Relaxed point defects in PtSi11Y16 (P-4)

Each is one defect in a periodic cell, named by the atoms that it adds and removes. Nearby atoms may have rearranged, and its site needn't be the most stable one. Unless it was free, the lattice is the bulk crystal's, which may come from another functional.

Si in place of one Pt atom (PtSi23Y32), relaxed in r2SCAN:
56
Lattice="-8.795 -8.795 0 -8.795 0 8.795 17.5899 17.5899 -17.5899" pbc="T T T"
Y 9.333 9.378 -17.001
Y 14.815 15.971 -15.976
Si 8.783 10.996 -14.292
Si 6.574 7.694 -13.189
Si 10.999 14.278 -13.187
Y 4.975 4.98 -12.617
Y 12.602 17.024 -12.601
Y 7.169 10.42 -11.565
Y 10.418 11.565 -11.576
Si 7.696 13.192 -10.994
Y 1.623 6.025 -10.412
Y 7.18 7.181 -10.42
Si 4.406 6.607 -9.865
Y 4.973 12.61 -9.367
Y 3.801 9.372 -9.323
Si 2.204 3.312 -8.8
Si 6.608 9.894 -8.797
Y 0.576 0.584 -8.216
Y 8.222 12.622 -8.222
Si -0.012 6.594 -7.695
Y 2.795 6.069 -7.174
Y 6.058 7.185 -7.179
Pt 3.298 8.795 -6.596
Si 5.507 13.187 -6.593
Y -2.737 1.61 -6.013
Y 2.79 2.79 -6.031
Y 2.795 11.521 -6.019
Si 0.022 2.202 -5.496
Y -0.584 4.971 -4.982
Y 0.538 8.212 -4.986
Si -2.187 -1.099 -4.395
Si 2.191 5.526 -4.408
Y 3.801 8.218 -3.87
Y -3.822 -3.816 -3.826
Si -4.389 2.188 -3.327
Y -1.615 1.614 -2.772
Y 1.622 2.775 -2.781
Si -1.099 4.397 -2.199
Si 1.089 8.792 -2.204
Y -7.173 -2.775 -1.616
Y -1.626 -1.625 -1.628
Si -4.402 -2.204 -1.113
Y -4.988 0.566 -0.591
Y -3.82 3.815 -0.576
Si -6.604 -5.526 0.011
Si -2.221 1.101 -0.003
Y -9.379 -4.971 0.585
Si -8.773 -2.202 1.098
Y -6.005 -2.79 1.633
Si -5.497 0 2.199
Si -3.288 4.402 2.196
Y -11.57 -7.176 2.783
Y -9.368 -3.827 3.824
Y -8.219 -0.584 3.818
Si -13.197 -6.591 5.511
Si -7.706 0.003 6.601

One Pt vacancy (PtSi22Y32, net moment 0.4 μB), relaxed in r2SCAN:
55
Lattice="-8.795 -8.795 0 -8.795 0 8.795 17.5899 17.5899 -17.5899" pbc="T T T"
Y 14.765 15.978 -16.016
Si 8.774 11.018 -14.26
Si 6.613 7.677 -13.239
Si 11.002 14.272 -13.215
Y 4.966 4.977 -12.62
Y 3.838 8.231 -12.613
Y 7.174 10.456 -11.55
Y 10.422 11.563 -11.576
Si 7.72 13.232 -10.945
Y 10.458 14.799 -10.486
Y 7.187 7.198 -10.431
Si 4.424 6.595 -9.908
Y 4.975 12.615 -9.371
Y 3.805 9.359 -9.318
Si 2.187 3.381 -8.794
Si 6.622 9.919 -8.794
Y 0.575 0.581 -8.194
Y -0.574 3.81 -8.182
Y 0.585 9.358 -8.164
Y 2.784 6.07 -7.219
Y 6.026 7.187 -7.202
Pt 3.16 8.752 -6.623
Si 5.584 13.21 -6.606
Y -2.742 1.601 -6.006
Y 2.777 2.806 -6.028
Y 2.804 11.486 -6.014
Si 0.017 2.2 -5.476
Y -0.619 4.946 -4.883
Y 0.585 8.258 -4.894
Si 2.15 5.538 -4.451
Si -2.185 -1.091 -4.431
Y 3.813 8.233 -3.902
Y -3.858 -3.802 -3.847
Si -4.378 2.198 -3.3
Y -1.608 1.619 -2.76
Y 1.621 2.744 -2.762
Si -1.104 4.391 -2.154
Si 1.109 8.8 -2.163
Y -1.656 -1.593 -1.714
Y 1.613 6.005 -1.63
Si -4.409 -2.202 -1.135
Y -4.994 0.572 -0.604
Y -3.802 3.816 -0.586
Si -6.606 -5.547 0.017
Si -2.185 1.013 0.016
Y -9.372 -4.987 0.616
Si -8.786 -2.205 1.094
Y -6.026 -2.801 1.614
Si -5.482 -0.006 2.19
Si -3.308 4.406 2.186
Y -11.563 -7.177 2.792
Y -9.384 -3.81 3.836
Y -8.202 -0.586 3.827
Si -13.191 -6.582 5.506
Si -7.718 -0.024 6.63
